Relaxed surfaces of B6O (R-3m)

Miller indices refer to the conventional cell with roughly a = 5.4 Å, c = 12.3 Å. A slab's termination, or an adsorbate's site, needn't be the most stable one. Unless it was free, the lattice is the bulk crystal's, which may come from another functional.

A (10-11) slab (36 B and 6 O atoms), relaxed in r2SCAN:
42
Lattice="5.1357 0 0 -2.3256 4.5789 0 0 0 25.1715" pbc="T T F"
O -0.938 3.728 6.595
B 3.483 1.015 6.942
B 2.112 1.856 6.948
B 2.019 0.16 7.329
B 3.582 2.706 7.329
B -0.617 1.434 8.221
B 1.077 1.434 8.238
B 2.019 2.97 8.238
B 1.253 4.48 8.221
B 2.041 0.223 9.112
B 3.536 2.658 9.112
B 3.548 0.974 9.638
B 2.004 1.922 9.67
O -0.904 3.707 9.903
O 4.169 0.593 10.935
B 1.272 2.371 11.13
B -0.268 3.316 11.184
B -0.247 1.646 11.708
B 1.231 4.054 11.708
B 1.274 1.324 12.57
B 2.206 2.843 12.57
B -1.237 2.866 12.602
B -0.305 4.385 12.602
B -0.262 1.655 13.463
B 1.216 4.063 13.463
B 1.237 2.392 13.988
B -0.303 3.338 14.041
O 4.261 0.537 14.236
O 1.873 2.002 15.268
B 4.882 0.156 15.533
B -1.035 3.787 15.502
B 1.253 0.907 16.06
B 2.569 3.051 16.06
B -1.05 2.739 16.934
B -0.108 4.275 16.934
B -0.284 1.229 16.95
B 1.586 4.275 16.95
B 1.275 0.97 17.842
B 2.523 3.003 17.842
B 4.948 0.115 18.229
B -1.143 3.853 18.223
O 1.907 1.981 18.577

A (0001) slab (36 B and 6 O atoms), relaxed in r2SCAN with the first 14 atoms held:
42
Lattice="5.3725 0 0 -2.6862 4.6527 0 0 0 24.627" pbc="T T F"
O 0 3.102 10.683
B 0 1.63 10.91
B -1.274 3.837 10.91
B 1.274 3.837 10.91
B 1.412 0.815 11.555
B 3.96 0.815 11.555
B 2.686 3.022 11.555
O 2.686 1.551 11.782
B 0 1.028 12.614
B -1.796 4.139 12.614
B 1.796 4.139 12.614
B 0 2.074 13.944
B -0.89 3.616 13.944
B 0.89 3.616 13.944
O 0 0 6.555
B 1.282 0.74 6.872
B 4.09 0.74 6.872
B 2.686 3.172 6.872
B -1.283 2.361 7.399
B 1.283 2.361 7.398
B 0 4.583 7.399
O 0 3.102 7.626
B 1.811 1.045 8.544
B 3.562 1.045 8.544
B 2.686 2.562 8.544
B 0.887 0.512 9.851
B 4.486 0.512 9.851
B 2.686 3.629 9.851
O 2.678 1.555 14.783
B 2.688 0.08 14.99
B 1.404 2.291 15.031
B 3.961 2.285 14.99
B -1.415 3.919 15.629
B -0.012 1.473 15.664
B 1.404 3.927 15.664
O 5.369 0.002 15.869
B -0.901 2.601 16.71
B -0.017 4.133 16.71
B 0.897 2.584 16.781
B 2.271 0.724 17.711
B 3.195 2.324 17.711
B 1.783 2.072 18.195

A (11-20) slab (48 B and 8 O atoms), relaxed in r2SCAN:
56
Lattice="5.1357 0 0 -0.4845 7.4164 0 0 0 24.0627" pbc="T T F"
B 3.01 3.282 6.685
B 1.641 4.135 6.685
B 1.648 2.605 7.218
B 3.004 4.812 7.218
O 3.781 0.89 8.018
B 3.136 2.101 8.007
B 0.578 3.709 8.006
B 4.073 3.707 8.006
B 1.516 5.315 8.007
O 0.87 6.527 8.018
B 1.519 2.443 8.887
B 3.133 4.974 8.887
B 4.373 0.462 9.237
B 0.278 6.955 9.237
B 3.086 3.241 9.406
B 1.566 4.176 9.406
B 0.782 1.225 9.81
B 3.869 6.192 9.81
B 1.721 0.012 10.694
B 4.406 1.48 10.686
O 3.694 2.804 10.672
O 0.957 4.612 10.672
B 0.246 5.937 10.686
B 2.93 7.404 10.694
B 0.789 1.243 11.582
B 3.862 6.173 11.582
B 3.074 3.255 11.958
B 1.577 4.161 11.958
B 4.388 0.453 12.105
B 0.264 6.963 12.105
B 1.536 2.465 12.48
B 3.115 4.951 12.48
O 3.767 0.904 13.39
B 3.056 2.228 13.377
B 0.605 3.696 13.368
B 4.046 3.721 13.368
B 1.596 5.188 13.377
O 0.884 6.512 13.39
B 1.544 2.484 14.253
B 3.107 4.933 14.253
B 4.376 0.468 14.657
B 0.275 6.949 14.657
B 3.088 3.247 14.826
B 1.563 4.17 14.826
B 0.807 1.266 15.176
B 3.844 6.151 15.176
O 3.68 2.819 16.044
O 0.971 4.598 16.044
B 3.388 0.001 16.057
B 4.326 1.607 16.055
B 0.325 5.809 16.055
B 1.263 7.416 16.057
B 0.678 1.103 16.845
B 3.973 6.313 16.845
B 4.451 0.426 17.378
B 0.2 6.99 17.378

A (02-21) slab (60 B and 10 O atoms), relaxed in r2SCAN:
70
Lattice="5.3725 0 0 -2.6862 8.332 0 0 0 23.3609" pbc="T T F"
B 2.686 3.737 6.763
O 0 4.585 6.784
B 2.686 6.903 6.792
B 0.882 1.182 6.866
B 4.491 1.182 6.866
B -1.285 7.914 6.89
B 1.285 7.914 6.89
B 1.781 2.485 7.408
B 3.591 2.485 7.408
B -1.184 4.251 7.435
B 1.184 4.251 7.435
B 2.686 5.309 7.375
O 0 7.446 7.457
B 0 0.032 7.768
B 2.686 2.17 8.947
B 1.261 3.284 8.927
B 4.112 3.284 8.927
B 0 7.435 8.919
B 1.79 5.021 8.952
B 3.583 5.021 8.952
O 2.686 8.307 9.226
O 0 2.923 9.632
B 2.686 0.68 9.801
B 2.686 3.752 9.838
B -0.896 6.197 9.801
B 0.896 6.197 9.801
B -1.403 7.925 9.855
B 1.403 7.925 9.855
B 0 2.861 11.12
B 1.804 0.393 11.328
B 3.569 0.393 11.328
O 2.686 3.695 11.337
B 0 5.913 11.306
B -1.413 6.987 11.325
B 1.413 6.987 11.325
B 0.882 1.608 12.033
B 4.49 1.608 12.033
B 1.413 3.346 12.036
B 3.96 3.346 12.036
O 2.686 6.638 12.024
B 0 4.42 12.055
B 0 7.472 12.241
B 1.403 2.407 13.506
B 3.969 2.407 13.506
B 2.686 6.581 13.523
B 0 1.321 13.56
B -0.896 4.136 13.56
B 0.896 4.136 13.56
O 0 7.41 13.729
O 2.686 2.026 14.135
B 0 2.898 14.442
B 1.79 5.312 14.409
B 3.583 5.312 14.409
B -1.261 7.049 14.434
B 1.261 7.049 14.434
B 2.686 8.163 14.414
B 2.686 1.969 15.593
O 0 2.887 15.904
B -1.184 6.081 15.926
B 1.184 6.081 15.926
B 2.686 5.024 15.985
B -1.781 7.848 15.953
B 1.781 7.848 15.953
B 1.805 0.819 16.495
B 3.568 0.819 16.495
B 1.285 2.419 16.471
B 4.087 2.419 16.471
B 2.686 3.43 16.569
O 0 5.748 16.577
B 2.686 6.596 16.597
